Relaxed structures: amorphous Al31Ca25Si25B19 oxide

A learned potential made each cell by melting and quenching, and DFT then relaxed it at 0 K.

A cell of the glass, with its volume free (Al12B8Ca10O60Si10), relaxed in r2SCAN+rVV10:
100
Lattice="10.7931 0 0 0 10.7931 0 0 0 10.7931" pbc="T T T"
O 10.146 4.925 0.14
O 2.196 7.05 0.059
Ca 10.613 0.78 0.217
O 4.059 0.453 0.36
O 4.799 6.422 0.383
Ca 6.571 4.789 0.481
O 10.341 7.293 0.603
Si 3.613 7.541 0.621
B 9.674 6.109 0.661
Ca 8.494 8.837 0.725
O 8.568 0.631 0.914
Al 4.662 2.074 0.988
O 8.397 6.165 1.27
O 6.443 10.029 1.385
Si 7.297 0.546 1.874
O 6.161 1.729 2.013
O 3.369 8.138 2.117
O 0.798 9.589 2.225
O 3.537 2.52 2.305
O 1.336 1.794 2.921
B 2.35 2.757 2.907
Si 1.984 8.645 2.918
Al 8.003 6.465 2.983
O 6.261 6.073 3.127
O 8.134 8.215 3.068
O 7.929 0.056 3.314
Al 1.282 0.103 3.356
O 2.092 3.93 3.689
O 4.436 4.704 3.733
O 1.64 7.343 3.749
B 5.808 4.991 3.86
O 2.579 9.829 3.881
O 9.005 5.542 4.015
Ca 5.278 2.289 4.138
Si 7.888 9.433 4.091
Ca 4.075 7.17 4.169
O 8.773 2.689 4.524
B 3.267 4.198 4.599
O 6.599 4.201 4.597
Ca 0.392 5.822 4.625
O 6.429 9.308 4.84
O 0.445 0.161 4.869
O 4.425 0.417 5.013
O 9.071 9.438 5.207
Ca 0.407 2.471 5.266
O 3.464 2.998 5.335
Al 8.345 4.362 5.262
O 6.88 0.988 5.519
O 3.099 5.341 5.56
Si 5.744 10.6 5.602
Si 8.179 1.926 5.826
Si 10.11 10.447 5.925
O 10.179 4.253 6.052
O 5.239 6.242 6.086
O 4.006 8.455 6.085
Ca 2.629 10.334 6.289
O 9.474 1.082 6.366
B 4.291 5.252 6.364
O 8.39 5.667 6.652
O 7.719 3.118 6.78
O 10.778 6.391 6.839
B 9.802 5.21 7.019
Si 5.014 7.62 6.992
O 1.755 1.721 7.087
Al 3.309 2.868 7.163
O 0.091 9.751 7.158
O 5.509 10.321 7.203
O 4.49 4.343 7.3
O 6.592 8.039 7.361
O 4.599 1.772 7.773
Al 7.754 6.71 7.9
B 10.595 7.147 7.957
O 8.331 10.28 8.053
O 9.289 7.651 8.248
B 4.788 0.484 8.27
O 2.27 3.76 8.402
O 9.847 4.935 8.424
O 4.386 7.171 8.419
Al 6.781 9.717 8.365
Al 9.72 9.42 8.463
Ca 6.268 3.195 8.581
O 3.538 10.583 8.62
Al 1.263 2.387 8.692
O 0.812 7.51 8.767
Ca 2.486 5.849 8.899
O 5.84 0.267 9.304
O 6.821 6.106 9.258
O 10.5 2.644 9.507
Si 9.546 3.971 9.697
Al 5.59 7.299 9.772
O 6.708 8.745 9.893
O 1.857 1.351 9.994
O 8.03 3.608 9.992
Si 2.822 0.054 10.081
O 10.219 9.506 10.11
Al 0.794 8.242 10.444
O 4.369 8.69 10.549
O 5.139 3.238 10.639
O 1.908 9.647 10.568
Al 5.474 10.034 10.748

A cell of the glass, with its volume free (Al13B7Ca10O60Si10), relaxed in r2SCAN+rVV10:
100
Lattice="10.8589 0 0 0 10.8589 0 0 0 10.8589" pbc="T T T"
Al 10.313 0.939 0.094
Si 1.452 4.585 0.225
O 6.798 9.383 0.402
Al 5.631 5.08 0.643
O 4.137 6.058 0.604
O 1.861 2.957 0.704
O 7.471 1.387 0.84
B 0.575 8.686 0.856
O 3.319 0.771 1.007
O 8.353 4.017 0.993
Ca 8.143 7.726 1.206
O 5.855 3.504 1.344
O 1.679 9.255 1.431
Si 7.312 2.839 1.55
Al 6.995 10.729 1.542
O 10.247 8.702 1.614
O 10.19 0.44 1.767
O 1.782 5.06 1.764
O 6.571 6.174 1.798
Ca 2.749 7.114 2.191
Al 2.357 10.752 2.168
O 5.541 10.713 2.43
O 8.137 9.791 2.509
Al 1.931 3.435 2.562
Si 9.729 9.987 2.59
O 4.91 8.055 2.655
O 1.652 1.373 2.962
O 7.845 2.652 3.093
Si 5.721 6.683 3.094
Ca 9.362 4.553 3.155
Si 4.833 9.603 3.298
O 0.333 3.2 3.364
O 4.575 5.574 3.44
O 3.241 9.929 3.418
B 0.633 1.895 3.744
O 2.861 3.755 4.035
O 1.38 7.142 4.053
O 10.216 9.871 4.117
O 5.33 3.031 4.321
O 9.339 6.47 4.296
Si 4.355 4.268 4.449
O 6.622 7.107 4.366
Al 7.03 3.147 4.554
O 7.524 4.81 4.572
O 5.306 9.504 4.807
O 0.26 1.468 4.968
B 2.139 6.79 5.069
Si 7.958 6.365 5.171
O 3.34 7.434 5.446
Al 10.695 10.748 5.572
Ca 10.536 7.781 5.666
Al 6.672 9.009 5.791
Ca 3.183 9.678 5.783
O 7.229 10.72 5.874
Ca 1.438 3.473 5.994
O 4.55 4.866 5.984
O 1.874 5.769 6.026
O 8.12 7.966 5.991
O 7.302 2.303 6.075
O 1.012 9.685 6.232
B 7.089 1.017 6.489
Al 3.537 6.125 6.626
O 10.213 3.916 6.659
O 8.114 5.673 6.782
O 9.655 0.14 7.029
O 5.706 8.306 7.101
O 3.342 2.877 7.278
Si 9.436 5.015 7.527
O 1.332 1.729 7.837
Ca 5.493 3.322 7.815
O 6.606 1.058 7.87
O 10.415 6.221 8.009
O 3.256 9.501 8.017
Ca 9.957 2.18 8.101
B 2.587 2.182 8.159
O 3.809 6.64 8.268
Ca 7.335 7.26 8.32
Al 4.457 8.347 8.292
O 10.072 8.724 8.288
Si 9.22 10.076 8.31
O 7.611 9.794 8.417
Ca 1.301 10.144 8.525
B 6.61 10.76 8.61
O 8.787 4.231 8.822
O 3.164 1.946 9.429
Al 10.257 7.3 9.413
O 5.661 10.508 9.526
O 9.588 0.071 9.612
O 5.481 4.838 9.668
O 2.344 4.888 9.801
Al 3.9 5.678 9.769
O 5.404 8.161 9.784
O 8.693 7.049 10.101
B 5.927 9.317 10.247
O 10.111 2.522 10.358
O 1.142 0.591 10.521
Al 9.398 4.081 10.465
O 0.62 8.037 10.514
Si 2.425 1.536 10.802
O 10.795 5.073 10.821

A cell of the glass, with its volume free (Al12B8Ca10O60Si10), relaxed in r2SCAN+rVV10:
100
Lattice="10.9647 0 0 0 10.9647 0 0 0 10.9647" pbc="T T T"
B 7.611 7.516 0.034
Al 1.976 2.096 0.251
O 8.073 6.268 0.252
O 5.028 10.353 0.274
O 9.274 3.676 0.424
B 10.332 2.801 0.538
O 3.416 3.1 0.546
O 10.062 1.453 0.59
O 0.669 3.228 0.728
Al 2.96 6.632 0.66
O 6.596 8.09 0.696
O 3.675 8.222 0.863
O 2.108 0.719 1.23
Al 8.476 0.86 1.201
Ca 0.42 10.342 1.249
Al 8.447 4.949 1.288
B 4.304 3.208 1.571
O 5.272 2.213 1.815
Al 5.265 8.068 1.775
O 9.168 10.418 2.052
Ca 3.893 0.059 2.252
O 7.152 4.215 2.255
O 2.698 5.983 2.253
O 9.65 5.525 2.43
O 5.109 6.453 2.405
O 4.341 4.205 2.456
O 7.75 1.649 2.571
Ca 0.83 4.642 2.614
Si 6.613 2.738 2.722
B 4.034 5.58 2.784
O 1.513 9.362 3.025
O 9.284 8.102 3.144
O 5.068 9.2 3.058
Si 9.026 9.685 3.493
Si 9.793 6.637 3.602
Ca 6.298 5.398 4.123
O 0.33 6.531 4.099
O 7.557 9.859 4.142
O 6.1 2.94 4.271
O 1.708 3.549 4.321
O 3.984 5.594 4.253
Ca 2.35 7.439 4.286
O 1.657 0.706 4.413
Si 1.068 10.156 4.354
Al 5.822 9.809 4.489
O 10.354 10.116 4.463
O 4.617 0.358 4.639
O 8.597 6.175 4.697
Al 3.029 4.406 5.08
Al 5.205 1.89 5.389
Al 1.881 2.128 5.358
O 2.02 9.445 5.535
B 7.97 7.081 5.552
O 3.675 2.826 5.713
O 6.679 7.047 5.768
O 4.904 9.207 5.912
Al 3.551 10.329 5.922
O 2.37 5.672 6.118
O 8.901 7.873 6.274
O 6.316 1.245 6.567
O 7.769 9.906 6.685
O 0.953 2.008 6.835
O 10.928 4.46 6.822
B 8.806 9.085 6.934
O 3.255 0.431 7.258
Si 7.273 0.349 7.502
Ca 9.904 6.111 7.497
Ca 6.084 8.416 7.601
Si 0.546 3.318 7.741
Si 2.356 5.516 7.691
O 8.581 1.078 8.023
O 9.699 9.272 7.954
O 3.934 5.673 8.12
O 2.02 4.032 8.284
O 8.182 5.046 8.273
O 1.397 6.632 8.381
Ca 10.753 0.605 8.588
O 6.415 10.517 8.653
B 6.952 5.101 8.794
Si 3.204 0.598 8.879
O 6.285 6.368 8.88
O 10.606 2.821 8.963
O 4.471 8.049 9.217
Ca 8.352 2.905 9.325
O 6.282 4.015 9.266
Si 4.721 6.464 9.319
O 4.608 1.297 9.392
Ca 4.136 3.497 9.375
O 2.07 1.629 9.481
O 10.49 7.297 9.511
Si 9.699 8.736 9.546
O 2.821 10.123 9.505
B 0.852 6.931 9.623
O 8.2 8.335 9.969
Al 5.963 0.382 10.164
O 10.517 9.885 10.239
Al 3.977 9.242 10.421
O 4.138 5.763 10.64
O 7.397 1.091 10.814
O 1.46 6.831 10.796

A cell of the glass, with its volume free (Al13B7Ca10O60Si10), relaxed in r2SCAN+rVV10:
100
Lattice="10.7295 0 0 0 10.7295 0 0 0 10.7295" pbc="T T T"
O 9.406 2.087 0.032
Al 1.763 6.916 0.032
O 3.211 7.943 0.392
O 6.276 1.771 0.465
Ca 5.455 6.749 0.512
Ca 2.542 1.851 0.843
O 5.205 10.44 0.845
O 8.051 6.3 0.861
O 0.261 0.497 0.963
O 7.337 4.068 1.226
O 2.975 4.461 1.362
O 0.799 3.091 1.582
O 1.037 6.322 1.59
B 7.88 5.209 1.714
Al 10.267 1.925 1.825
Al 7.065 2.477 1.852
O 5.847 8.423 1.87
B 5.784 9.825 2.038
O 0.25 8.756 2.086
Al 1.32 4.594 2.349
Al 0.843 10.34 2.328
O 7.188 10.29 2.273
O 2.56 10.265 2.494
O 8.574 1.664 2.558
Ca 7.98 8.008 2.679
Ca 3.72 8.214 2.742
O 3.662 1.871 2.759
O 5.076 6.135 2.753
Si 0.533 7.369 2.81
O 8.131 5.373 3.045
Ca 4.317 3.951 3.21
O 4.96 10.177 3.241
O 10.451 4.656 3.272
Si 8.054 0.285 3.399
Si 3.633 0.416 3.4
O 0.308 0.985 3.386
O 6.214 2.563 3.424
O 9.866 6.959 3.507
B 9.436 5.542 3.744
O 1.793 7.396 3.818
O 2.314 4.786 3.864
O 9.175 10.015 3.952
Si 5.641 6.425 4.253
O 6.822 7.46 4.586
Al 10.492 0.147 4.829
O 7.31 0.67 4.785
O 5.925 4.962 4.894
O 3.249 0.376 4.968
Si 6.563 2.119 4.957
Al 2.469 6.223 4.975
O 4.196 7.051 4.96
O 9.143 5.386 5.173
O 0.733 9.532 5.223
Ca 0.429 4.118 5.337
Al 7.557 4.746 5.603
O 7.684 3.017 5.679
O 5.417 1.784 6.052
O 10.05 1.086 6.247
Al 4.183 0.58 6.394
O 1.856 5.422 6.358
Ca 8.233 7.685 6.534
O 2.447 7.992 6.53
Al 4.184 8.039 6.504
Si 1.182 8.983 6.649
O 0.949 2.717 6.991
O 4.672 9.685 6.986
O 7.343 5.597 7.115
B 10.652 1.92 7.19
Ca 7.982 0.786 7.386
O 10.562 8.349 7.364
O 5.309 7.158 7.459
O 7.341 9.42 7.584
O 1.632 10.236 7.577
O 4.87 4.53 7.818
O 3.552 1.239 7.927
Si 5.923 5.724 7.93
Ca 2.582 4.158 7.957
O 9.945 1.924 8.446
Al 5.833 9.464 8.413
Si 2.465 0.295 8.7
O 7.554 2.613 8.736
Ca 5.378 2.647 8.958
Si 10.175 8.421 9.002
O 8.902 7.411 9.072
O 5.93 0.297 9.358
Si 8.934 2.961 9.43
O 9.878 9.979 9.361
O 9.248 4.526 9.549
O 6.516 5.835 9.468
O 1.468 1.206 9.561
O 4.975 8.489 9.655
Al 8.268 5.961 9.813
O 0.69 7.828 9.818
O 3.089 9.968 9.779
Al 10.514 0.757 9.985
O 2.443 5.477 9.989
O 3.482 3.337 10.068
B 3.784 8.853 10.193
B 5.853 0.548 10.722
B 2.991 4.425 10.723

A cell of the glass, with its volume free (Al12B8Ca10O60Si10), relaxed in r2SCAN+rVV10:
100
Lattice="11.0066 0 0 0 11.0066 0 0 0 11.0066" pbc="T T T"
O 8.594 5.78 0.204
Al 2.8 7.859 0.23
O 10.008 0.297 0.328
Al 8.995 1.714 0.611
Si 7.156 6.106 0.893
O 9.539 3.397 0.964
Ca 1.258 0.198 1.07
O 2.308 9.219 1.296
Si 4.018 2.198 1.447
Ca 8.552 9.938 1.494
O 7.406 7.605 1.554
O 3.456 7.01 1.653
O 3.617 0.692 1.925
O 7.878 1.127 1.876
Ca 4.58 5.064 1.869
O 5.534 2.564 2.033
O 3.028 3.325 2.027
O 5.501 9.287 2.024
O 6.887 5.086 2.085
Al 2.839 8.312 2.699
Si 6.696 1.734 2.817
Si 6.458 8.224 2.755
Al 4.619 10.584 2.805
O 0.363 1.05 2.873
Ca 8.859 4.836 3.032
Ca 1.077 3.037 3.329
O 9.901 9.657 3.279
O 5.946 0.482 3.562
O 5.654 7.067 3.568
O 7.527 8.928 3.714
O 3.576 9.528 3.821
O 7.455 2.734 3.857
O 1.943 7.279 3.863
Al 10.526 0.097 4.012
B 2.363 5.948 4.013
O 3.682 5.558 4.118
O 9.694 6.702 4.095
O 9.906 3.425 4.338
O 1.291 5.162 4.254
Al 9.25 8.447 4.436
O 9.097 0.856 4.841
Al 0.334 6.761 4.804
Si 8.761 2.451 4.871
Si 4.871 6.478 4.861
O 1.582 2.317 5.347
O 10.98 8.43 5.313
O 0.647 10.735 5.417
Ca 7.115 10.498 5.474
Al 3.572 9.303 5.602
O 5.822 5.499 5.741
O 4.16 7.6 5.739
O 3.089 0.345 6.047
O 8.489 8.815 6.029
Si 1.543 0.934 6.107
O 5.572 1.512 6.202
B 0.69 9.282 6.231
O 8.146 2.879 6.321
O 2.069 8.948 6.431
O 5.027 9.989 6.427
O 0.792 6.264 6.491
Ca 1.718 4.07 6.691
Si 4.524 0.48 6.874
Al 6.725 2.334 7.216
O 3.654 5.082 7.225
Ca 8.368 4.985 7.298
Si 5.244 5.148 7.3
O 10.532 4.014 7.385
Al 9.438 8.536 7.438
O 10.972 9.396 7.473
O 0.906 1.05 7.592
B 0.051 6.327 7.638
O 9.761 6.79 7.701
O 6.169 3.894 7.769
Ca 2.847 7.185 7.754
O 7.255 0.973 8.184
O 5.712 6.418 8.17
O 4.278 0.779 8.413
O 2.252 2.823 8.558
B 10.286 3.479 8.573
B 1.196 1.889 8.796
O 0.838 6.113 8.766
O 8.753 9.352 8.84
Ca 10.484 10.977 9.092
O 10.884 2.428 9.217
O 9.248 4.135 9.311
B 7.475 0.886 9.533
Al 3.294 1.711 9.485
B 7.554 9.434 9.516
Al 5.485 7.252 9.677
O 6.744 8.409 9.715
O 3.811 7.764 9.808
O 1.685 0.951 9.872
O 7.953 1.924 10.234
B 0.694 6.22 10.162
O 7.32 10.647 10.174
Si 9.601 4.564 10.843
O 1.24 7.266 10.752
O 4.143 2.268 10.856
O 0.079 5.211 10.864
O 5.845 6.11 10.973

A cell of the glass, with its volume free (Al12B8Ca10O60Si10), relaxed in r2SCAN+rVV10:
100
Lattice="10.7993 0 0 0 10.7993 0 0 0 10.7993" pbc="T T T"
O 9.33 4.66 0
Al 3.21 3.864 0.41
O 0.461 9.185 0.379
Al 8.012 0.967 0.492
O 9.261 2.343 0.736
Ca 10.406 6.568 0.676
Si 3.438 0.054 0.954
O 6.665 6.192 1.179
Si 5.868 4.798 1.274
O 4.828 0.728 1.434
O 4.242 4.902 1.398
O 2.17 0.918 1.466
O 1.901 3.504 1.534
Ca 5.336 8.132 1.54
Al 1.51 8.917 1.7
O 3.207 9.425 1.706
O 7.395 1.147 2.092
B 9.712 2.639 2.068
O 1.631 7.214 2.169
Si 1.587 2.146 2.337
O 10.777 1.852 2.485
Si 5.955 0.653 2.578
O 6.274 4.103 2.72
O 9.137 3.48 2.878
O 9.895 6.636 2.903
O 6.112 9.956 3.149
Ca 8.145 5.467 3.17
O 0.426 9.222 3.203
Ca 3.155 5.967 3.28
O 8.836 9.613 3.375
O 5.087 7.081 3.456
Al 0.48 7.388 3.524
B 10.096 9.878 3.698
O 5.469 1.664 3.785
O 2.159 2.218 3.85
Al 5.387 3.44 4.038
O 3.745 3.95 4.233
Al 7.403 9.767 4.407
B 2.598 3.258 4.672
Ca 9.149 2.211 4.771
O 10.333 10.766 4.794
Si 5.714 7.236 4.921
O 1.376 6.967 4.952
O 6.731 5.933 5.172
O 6.646 8.479 5.264
O 7.443 0.483 5.424
O 9.016 4.82 5.362
Al 5.914 1.311 5.521
O 6.113 3.098 5.661
O 1.941 3.639 5.77
O 4.449 7.033 5.928
O 4.561 0.436 6.014
O 9.267 9.021 5.995
B 10.025 10.193 6.018
Ca 0.35 5.269 6.052
O 2.236 10.572 6.17
Si 7.891 5.492 6.275
Ca 2.532 8.246 6.527
B 3.412 0.309 6.654
O 9.479 2.429 6.861
B 5.99 3.645 7.129
O 8.522 6.748 7.146
O 10.397 10.724 7.182
O 4.738 4.351 7.282
O 7.152 4.57 7.386
Al 4.626 6.076 7.4
Si 9.073 8.256 7.458
Al 1.257 0.366 7.629
O 3.22 0.745 7.993
O 6.08 2.496 7.975
Si 10.428 2.95 8.044
O 0.295 4.393 8.021
O 2.994 6.467 8.002
Ca 8.034 1.022 8.086
Ca 2.671 3.441 8.128
O 10.514 8.18 8.143
O 0.891 1.932 8.308
O 8.036 9.194 8.333
O 4.072 9.267 8.268
O 5.789 6.854 8.425
O 1.767 9.821 8.718
B 3.243 10.262 8.882
O 9.343 2.759 9.299
Al 5.061 8.204 9.258
Al 0.665 8.698 9.54
Ca 7.492 5.738 9.648
Si 2.722 6.479 9.636
Al 5.675 2.561 9.754
O 1.288 7.11 9.916
O 2.605 4.92 9.989
Si 7.936 8.962 10.015
O 6.877 1.352 10.075
O 3.974 2.696 10.162
O 3.569 10.591 10.199
O 8.691 7.581 10.3
O 6.318 8.867 10.327
O 3.919 7.348 10.354
B 9.327 3.376 10.529
O 6.281 3.979 10.708
O 8.61 10.272 10.663
